Relaxed structures from a DFT study of Mg on Cd's site at the Cd core of the 30° Shockley partial in CdTe (F-43m)

They can include metastable forms and reference structures, such as a clean host or a free molecule. Learned potentials proposed many of the starting structures, and made any amorphous part.

The defect in the dipole's cell (Cd287MgTe288), relaxed in r2SCAN:
576
Lattice="24.8616 -22.7179 1.0841 23.4425 22.7179 -1.3517 0 0 18.5481" pbc="T T T"
Cd 33.182 11.872 -0.666
Te 30.521 10.886 -0.551
Cd 17.082 11.753 -0.554
Te 17.119 14.618 -0.551
Te 19.812 7.054 -0.491
Te 27.888 7.087 -0.455
Cd 30.543 8.062 -0.529
Te 22.477 10.844 -0.489
Cd 25.153 11.8 -0.489
Te 25.172 14.639 -0.464
Cd 19.812 15.552 -0.473
Cd 27.85 15.612 -0.506
Cd 27.957 4.256 -0.359
Cd 22.487 7.998 -0.45
Te 19.877 18.405 -0.391
Te 27.895 18.445 -0.421
Cd 22.574 19.371 -0.373
Te 30.878 -0.51 -0.131
Cd 17.45 0.372 -0.054
Cd 25.52 0.468 -0.137
Cd 33.487 0.516 -0.131
Te 20.359 -4.252 0.128
Cd 31.102 -3.351 0.108
Cd 23.017 -3.313 0.061
Te 36.619 -4.212 0.203
Te 17.768 -8.037 0.345
Cd 36.598 -7.1 0.322
Cd 15.046 -3.249 0.345
Cd 12.42 -7.077 0.613
Cd 39.329 -3.387 0.607
Te 9.74 -8.034 0.731
Te 12.401 -4.282 0.688
Cd 7.135 -3.282 0.848
Te 39.59 -0.507 0.908
Te 47.585 -0.501 0.855
Cd 44.94 0.467 0.916
Te 7.231 -0.449 0.964
Cd 4.596 0.502 1.087
Te 4.869 3.336 1.327
Cd 7.593 4.253 1.337
Cd 39.953 4.378 1.323
Te 7.652 7.107 1.442
Te 39.93 7.179 1.407
Cd 37.233 0.759 1.571
Te 13.119 3.176 1.616
Te 37.252 3.514 1.638
Cd 10.37 7.976 1.553
Cd 34.539 8.133 1.628
Te 34.535 10.941 1.644
Cd 13.066 11.781 1.641
Te 15.761 7.033 1.734
Cd 15.777 4.165 1.783
Te 31.902 7.116 1.786
Cd 18.44 7.972 1.82
Te 18.441 10.831 1.772
Te 26.505 10.864 1.828
Cd 21.123 11.772 1.827
Cd 29.174 11.833 1.772
Te 21.153 14.622 1.845
Te 29.182 14.662 1.805
Te 21.267 3.298 1.936
Cd 31.936 4.296 1.869
Te 23.859 7.077 1.875
Cd 26.527 8.029 1.861
Cd 23.837 15.58 1.858
Te 23.893 18.422 1.94
Cd 26.58 19.401 1.905
Cd 13.603 0.305 1.993
Te 29.312 3.292 1.967
Cd 23.93 4.238 1.969
Te 26.877 -0.491 2.191
Te 34.87 -0.504 2.2
Cd 21.511 0.47 2.175
Cd 29.523 0.467 2.173
Te 18.875 -0.488 2.259
Cd 24.4 -18.445 2.441
Te 24.384 -4.258 2.384
Te 32.496 -4.268 2.441
Cd 27.051 -3.326 2.374
Te 21.713 -19.422 2.513
Te 24.471 -15.609 2.528
Cd 27.159 -14.657 2.501
Te 27.175 -11.814 2.527
Cd 29.863 -10.888 2.541
Te 21.785 -8.029 2.543
Te 29.851 -8.037 2.495
Cd 24.457 -7.092 2.486
Cd 35.185 -3.374 2.486
Cd 19.01 -3.311 2.454
Cd 19.177 -14.617 2.622
Te 35.241 -11.871 2.622
Cd 21.826 -10.856 2.569
Cd 32.539 -7.132 2.55
Te 16.373 -4.287 2.629
Te 19.149 -11.8 2.666
Te 37.943 -8.059 2.655
Cd 16.424 -7.096 2.672
Cd 13.776 -10.85 2.849
Cd 40.641 -7.161 2.849
Te 13.757 -8.042 2.914
Te 40.696 -4.292 2.923
Cd 43.411 -3.371 3.013
Cd 11.124 -3.279 3.033
Cd 8.412 -7.076 3.058
Te 8.44 -4.258 3.147
Te 43.59 -0.52 3.224
Cd 40.981 0.513 3.233
Te 11.188 -0.474 3.322
Cd 8.578 0.533 3.264
Te 3.264 -0.475 3.397
Cd 0.617 0.481 3.45
Te 41.183 3.317 3.625
Te 8.948 3.343 3.662
Cd 38.593 8.12 3.74
Cd 11.719 4.174 3.864
Te 11.7 7.043 3.895
Te 35.905 7.214 3.937
Cd 35.857 4.42 3.971
Cd 14.397 7.949 4.048
Te 14.405 10.826 3.974
Cd 33.182 11.874 3.971
Te 17.212 3.279 4.145
Cd 30.543 8.062 4.107
Te 22.478 10.849 4.149
Te 30.522 10.887 4.085
Cd 17.089 11.76 4.087
Cd 25.155 11.803 4.148
Te 17.122 14.623 4.087
Cd 27.851 15.613 4.13
Te 33.287 3.32 4.195
Cd 19.88 4.219 4.243
Te 19.816 7.067 4.152
Te 27.888 7.087 4.18
Cd 22.492 8.005 4.19
Te 25.173 14.642 4.173
Cd 19.815 15.554 4.165
Te 19.877 18.406 4.247
Te 27.896 18.446 4.213
Te 25.305 3.297 4.299
Cd 27.956 4.256 4.277
Cd 22.574 19.371 4.266
Te 14.905 -0.504 4.504
Te 22.875 -0.485 4.503
Te 30.877 -0.509 4.507
Cd 25.522 0.468 4.498
Cd 33.486 0.516 4.507
Cd 17.527 0.469 4.581
Cd 28.407 -18.44 4.735
Te 28.423 -4.264 4.703
Cd 23.026 -3.315 4.7
Cd 31.1 -3.349 4.744
Te 25.709 -19.403 4.755
Cd 20.428 -18.435 4.84
Te 28.487 -15.595 4.82
Cd 31.19 -14.675 4.85
Te 25.808 -8.036 4.808
Cd 28.486 -7.109 4.807
Te 20.372 -4.262 4.771
Te 36.619 -4.215 4.84
Te 20.472 -15.608 4.932
Cd 23.154 -14.648 4.851
Te 23.155 -11.815 4.885
Te 31.207 -11.82 4.865
Cd 25.838 -10.876 4.85
Cd 33.91 -10.924 4.942
Te 33.914 -8.052 4.877
Cd 20.436 -7.086 4.866
Cd 15.029 -3.283 4.946
Cd 17.809 -10.859 4.995
Te 17.774 -8.044 4.985
Cd 36.596 -7.102 4.958
Te 15.128 -11.788 5.155
Cd 12.421 -7.086 5.249
Cd 39.328 -3.387 5.243
Te 12.396 -4.281 5.347
Te 9.739 -8.03 5.369
Cd 7.139 -3.287 5.476
Te 39.59 -0.507 5.545
Te 47.582 -0.501 5.493
Te 7.247 -0.453 5.587
Cd 44.938 0.468 5.553
Cd 4.61 0.502 5.721
Cd 12.488 0.299 5.823
Te 4.881 3.334 5.962
Cd 7.611 4.246 5.995
Cd 39.954 4.379 5.96
Te 39.933 7.179 6.045
Te 7.659 7.101 6.087
Cd 37.233 0.759 6.209
Te 13.033 3.165 6.183
Cd 10.382 7.955 6.236
Te 37.253 3.513 6.276
Cd 34.538 8.133 6.264
Te 34.536 10.941 6.28
Cd 13.062 11.787 6.279
Cd 15.744 4.07 6.44
Te 15.738 6.969 6.375
Te 31.901 7.116 6.423
Te 18.433 10.811 6.41
Cd 29.174 11.831 6.409
Te 29.178 14.658 6.442
Cd 31.935 4.296 6.506
Te 23.863 7.078 6.513
Cd 18.407 7.946 6.46
Cd 26.53 8.029 6.498
Te 26.505 10.863 6.465
Cd 21.113 11.762 6.466
Te 21.15 14.614 6.483
Cd 23.834 15.577 6.496
Cd 26.583 19.398 6.542
Te 21.275 3.297 6.578
Te 29.311 3.292 6.603
Cd 23.936 4.239 6.608
Te 23.895 18.42 6.577
Te 26.874 -0.493 6.829
Te 34.87 -0.505 6.837
Cd 21.521 0.468 6.808
Cd 29.521 0.466 6.811
Te 18.885 -0.481 6.891
Te 24.386 -4.262 7.026
Cd 27.052 -3.327 7.013
Cd 24.398 -18.442 7.078
Cd 27.157 -14.647 7.138
Te 29.849 -8.037 7.131
Cd 24.459 -7.096 7.13
Te 32.495 -4.268 7.076
Cd 35.184 -3.375 7.122
Cd 18.994 -3.308 7.073
Te 21.712 -19.421 7.15
Te 24.471 -15.606 7.164
Te 27.158 -11.801 7.191
Cd 21.833 -10.858 7.216
Cd 29.853 -10.889 7.176
Te 21.786 -8.03 7.186
Cd 32.537 -7.131 7.182
Cd 19.18 -14.616 7.26
Te 35.245 -11.884 7.271
Te 19.155 -11.8 7.307
Te 37.942 -8.055 7.293
Cd 16.423 -7.081 7.301
Te 16.359 -4.276 7.259
Cd 13.776 -10.847 7.484
Cd 40.64 -7.16 7.486
Te 13.758 -8.039 7.552
Te 40.695 -4.29 7.561
Cd 8.408 -7.078 7.698
Cd 43.41 -3.369 7.65
Cd 11.084 -3.221 7.664
Te 8.425 -4.263 7.786
Te 43.589 -0.519 7.862
Cd 8.643 0.426 7.903
Cd 40.981 0.515 7.87
Te 3.268 -0.477 8.028
Cd 0.621 0.48 8.084
Te 11.232 -0.489 8.153
Te 8.93 3.28 8.311
Te 41.186 3.318 8.263
Cd 38.592 8.121 8.376
Cd 11.703 4.029 8.524
Te 11.709 6.947 8.549
Cd 35.855 4.42 8.607
Te 35.905 7.215 8.573
Te 14.4 10.814 8.605
Cd 33.181 11.871 8.608
Cd 14.378 7.937 8.671
Cd 30.543 8.061 8.745
Te 30.521 10.886 8.723
Cd 17.084 11.753 8.721
Te 17.12 14.618 8.722
Te 17.2 3.228 8.79
Te 33.287 3.319 8.831
Te 19.812 7.055 8.783
Te 27.888 7.086 8.819
Cd 22.487 7.998 8.824
Te 22.477 10.844 8.785
Cd 25.153 11.8 8.785
Te 25.172 14.639 8.81
Cd 19.812 15.552 8.801
Cd 27.85 15.612 8.768
Te 25.307 3.296 8.938
Cd 19.852 4.203 8.872
Cd 27.957 4.255 8.915
Te 19.877 18.405 8.882
Te 27.895 18.444 8.853
Cd 22.574 19.371 8.901
Te 14.865 -0.558 8.967
Te 22.871 -0.483 9.144
Te 30.877 -0.513 9.143
Cd 25.519 0.467 9.137
Cd 33.485 0.514 9.143
Cd 17.45 0.373 9.22
Te 28.422 -4.271 9.341
Cd 23.016 -3.314 9.334
Te 25.71 -19.404 9.389
Cd 28.409 -18.443 9.364
Te 25.81 -8.072 9.442
Cd 28.479 -7.115 9.444
Te 20.358 -4.252 9.402
Cd 31.1 -3.355 9.382
Cd 20.431 -18.432 9.478
Te 28.485 -15.598 9.452
Cd 31.183 -14.669 9.481
Cd 23.158 -14.641 9.489
Te 23.192 -11.805 9.523
Te 31.209 -11.816 9.497
Mg 25.835 -10.873 9.479
Te 33.912 -8.04 9.512
Cd 20.43 -7.076 9.503
Te 36.619 -4.212 9.477
Te 20.478 -15.604 9.569
Cd 17.806 -10.852 9.629
Cd 33.907 -10.907 9.571
Te 17.768 -8.036 9.619
Cd 36.598 -7.1 9.596
Cd 15.046 -3.249 9.619
Te 15.126 -11.787 9.79
Cd 12.419 -7.077 9.887
Cd 39.328 -3.386 9.88
Te 9.739 -8.034 10.005
Te 12.401 -4.282 9.962
Cd 7.136 -3.282 10.122
Te 47.585 -0.501 10.128
Te 39.59 -0.506 10.181
Te 7.231 -0.45 10.238
Cd 44.941 0.468 10.19
Cd 4.597 0.501 10.36
Te 4.87 3.334 10.599
Cd 7.594 4.252 10.611
Cd 39.954 4.379 10.597
Te 7.653 7.106 10.715
Te 39.932 7.18 10.68
Cd 37.232 0.759 10.845
Cd 10.372 7.975 10.827
Te 13.119 3.175 10.891
Te 37.252 3.514 10.912
Cd 34.539 8.133 10.901
Te 34.535 10.941 10.917
Cd 13.067 11.781 10.915
Te 15.761 7.033 11.008
Te 18.441 10.831 11.046
Cd 29.174 11.833 11.046
Cd 15.777 4.165 11.057
Cd 31.936 4.295 11.143
Te 23.859 7.077 11.149
Te 31.902 7.115 11.06
Cd 18.44 7.972 11.094
Cd 26.527 8.029 11.135
Te 26.505 10.864 11.102
Cd 21.123 11.773 11.101
Te 21.153 14.623 11.119
Te 29.181 14.662 11.079
Cd 23.837 15.58 11.132
Te 21.267 3.298 11.209
Te 29.312 3.291 11.24
Cd 23.93 4.238 11.243
Te 23.893 18.422 11.214
Cd 26.58 19.401 11.179
Cd 13.603 0.305 11.268
Cd 21.511 0.471 11.448
Cd 29.523 0.466 11.447
Te 18.875 -0.488 11.533
Te 26.877 -0.493 11.465
Te 34.869 -0.504 11.474
Cd 27.051 -3.328 11.648
Cd 24.401 -18.443 11.714
Te 24.385 -4.264 11.655
Te 32.495 -4.269 11.715
Cd 19.009 -3.311 11.727
Te 21.714 -19.421 11.787
Te 24.473 -15.607 11.801
Cd 27.159 -14.647 11.772
Te 27.16 -11.801 11.768
Cd 21.832 -10.857 11.836
Cd 29.855 -10.89 11.811
Te 21.786 -8.029 11.816
Te 29.85 -8.038 11.768
Cd 24.46 -7.097 11.751
Cd 32.537 -7.133 11.824
Cd 35.184 -3.374 11.76
Cd 19.179 -14.616 11.895
Te 35.243 -11.871 11.895
Te 19.154 -11.799 11.937
Te 37.944 -8.059 11.929
Cd 16.423 -7.096 11.946
Te 16.372 -4.287 11.903
Cd 13.775 -10.85 12.122
Cd 40.641 -7.161 12.123
Te 13.756 -8.042 12.188
Te 40.696 -4.291 12.197
Cd 8.412 -7.076 12.332
Cd 43.412 -3.37 12.287
Cd 11.124 -3.279 12.307
Te 8.44 -4.258 12.421
Te 43.59 -0.52 12.497
Cd 8.578 0.533 12.538
Cd 40.981 0.513 12.506
Te 11.188 -0.474 12.596
Te 3.264 -0.475 12.671
Cd 0.617 0.481 12.723
Te 8.948 3.343 12.937
Te 41.183 3.316 12.899
Cd 38.592 8.12 13.013
Cd 11.719 4.174 13.138
Cd 35.857 4.421 13.244
Te 11.7 7.043 13.17
Te 35.905 7.215 13.21
Te 14.405 10.826 13.248
Cd 33.182 11.874 13.245
Cd 14.397 7.949 13.323
Te 17.212 3.279 13.419
Te 19.816 7.067 13.426
Cd 30.543 8.062 13.381
Te 22.478 10.849 13.423
Te 30.522 10.887 13.359
Cd 17.089 11.76 13.361
Cd 25.155 11.803 13.423
Te 17.122 14.623 13.361
Te 25.173 14.642 13.447
Cd 19.815 15.554 13.439
Cd 27.851 15.613 13.405
Te 33.287 3.32 13.469
Cd 19.88 4.219 13.518
Te 27.888 7.087 13.454
Cd 22.492 8.005 13.464
Te 19.877 18.406 13.521
Te 27.896 18.446 13.487
Cd 22.574 19.371 13.54
Te 25.305 3.296 13.572
Cd 27.956 4.256 13.551
Te 14.905 -0.504 13.779
Te 22.876 -0.486 13.775
Te 30.877 -0.509 13.781
Cd 25.522 0.468 13.771
Cd 33.487 0.516 13.781
Cd 17.527 0.469 13.855
Te 25.71 -19.403 14.028
Cd 28.408 -18.44 14.005
Te 20.372 -4.263 14.044
Te 28.423 -4.264 13.977
Cd 23.027 -3.316 13.97
Cd 31.1 -3.349 14.018
Cd 20.428 -18.435 14.114
Te 28.487 -15.595 14.086
Cd 31.189 -14.674 14.121
Cd 23.154 -14.649 14.125
Te 31.208 -11.82 14.132
Cd 25.838 -10.875 14.107
Te 25.808 -8.035 14.079
Cd 20.437 -7.086 14.139
Cd 28.486 -7.109 14.08
Te 36.619 -4.215 14.113
Te 20.472 -15.608 14.206
Te 23.156 -11.815 14.157
Cd 33.91 -10.924 14.213
Te 33.914 -8.052 14.15
Cd 36.596 -7.102 14.231
Cd 15.029 -3.283 14.221
Cd 17.81 -10.859 14.265
Te 17.774 -8.044 14.258
Te 15.128 -11.788 14.427
Cd 12.421 -7.085 14.524
Cd 39.328 -3.388 14.517
Te 9.739 -8.03 14.643
Te 12.396 -4.281 14.621
Cd 7.138 -3.287 14.751
Te 39.59 -0.507 14.818
Te 47.582 -0.501 14.767
Cd 44.938 0.467 14.827
Te 7.247 -0.452 14.862
Cd 4.61 0.503 14.995
Cd 12.488 0.3 15.097
Te 4.88 3.336 15.234
Cd 39.954 4.378 15.234
Cd 7.61 4.248 15.268
Te 39.931 7.179 15.318
Te 7.658 7.103 15.36
Cd 37.234 0.759 15.482
Te 13.033 3.166 15.457
Te 37.252 3.513 15.549
Cd 10.38 7.956 15.51
Cd 34.539 8.134 15.538
Te 15.738 6.968 15.649
Te 34.536 10.942 15.553
Cd 13.061 11.787 15.553
Cd 15.743 4.07 15.714
Te 31.902 7.117 15.697
Cd 18.407 7.946 15.735
Te 18.432 10.811 15.684
Te 26.505 10.863 15.739
Cd 21.113 11.762 15.74
Cd 29.174 11.831 15.683
Te 29.178 14.658 15.716
Cd 31.935 4.297 15.779
Te 23.863 7.078 15.787
Cd 26.53 8.029 15.772
Te 21.15 14.614 15.757
Cd 23.834 15.577 15.77
Cd 26.583 19.399 15.816
Te 21.275 3.297 15.851
Te 29.311 3.293 15.877
Cd 23.936 4.239 15.882
Te 23.895 18.42 15.851
Te 26.875 -0.491 16.103
Te 34.871 -0.504 16.111
Cd 21.522 0.467 16.081
Cd 29.521 0.468 16.085
Te 18.886 -0.481 16.165
Te 24.385 -4.257 16.298
Te 32.496 -4.267 16.35
Cd 18.995 -3.309 16.347
Cd 27.052 -3.325 16.287
Te 21.712 -19.422 16.424
Cd 24.398 -18.445 16.352
Te 24.47 -15.609 16.437
Cd 27.158 -14.656 16.408
Te 27.174 -11.813 16.43
Cd 29.862 -10.886 16.447
Te 29.851 -8.036 16.404
Cd 24.456 -7.091 16.396
Cd 35.185 -3.375 16.396
Cd 19.178 -14.617 16.534
Te 35.243 -11.884 16.543
Cd 21.827 -10.855 16.48
Te 21.785 -8.029 16.459
Cd 32.538 -7.129 16.455
Te 16.36 -4.277 16.533
Te 19.15 -11.801 16.579
Te 37.942 -8.055 16.566
Cd 16.424 -7.081 16.574
Cd 13.777 -10.847 16.757
Te 13.759 -8.039 16.826
Cd 40.64 -7.16 16.76
Te 40.695 -4.291 16.834
Cd 43.411 -3.37 16.924
Cd 11.084 -3.22 16.938
Cd 8.408 -7.078 16.972
Te 8.425 -4.263 17.06
Te 43.589 -0.52 17.136
Cd 40.98 0.513 17.144
Cd 8.643 0.427 17.177
Te 3.269 -0.476 17.302
Te 11.232 -0.489 17.428
Cd 0.621 0.479 17.358
Te 41.183 3.316 17.537
Te 8.929 3.281 17.585
Cd 38.592 8.121 17.65
Cd 11.702 4.03 17.798
Te 11.707 6.948 17.823
Te 35.904 7.215 17.847
Cd 35.856 4.421 17.881
Cd 14.377 7.937 17.945
Te 14.398 10.815 17.88
Te 17.201 3.227 18.064
Te 33.287 3.32 18.105
Cd 19.852 4.202 18.146
Te 14.866 -0.558 18.24
Te 25.307 3.297 18.212
Te 22.871 -0.482 18.418
Cd 28.408 -18.444 18.639
Te 28.425 -4.265 18.614
Te 25.71 -19.405 18.664
Te 28.484 -15.599 18.725
Te 25.81 -8.035 18.717
Cd 28.489 -7.109 18.718
Cd 20.428 -18.436 18.752
Te 20.473 -15.609 18.844
Cd 23.155 -14.65 18.763
Cd 31.182 -14.669 18.755
Te 23.156 -11.817 18.795
Te 31.209 -11.815 18.771
Cd 25.836 -10.874 18.753
Cd 33.907 -10.907 18.845
Te 33.913 -8.04 18.786
Cd 20.431 -7.076 18.777
Cd 17.805 -10.852 18.904
Te 15.125 -11.787 19.064
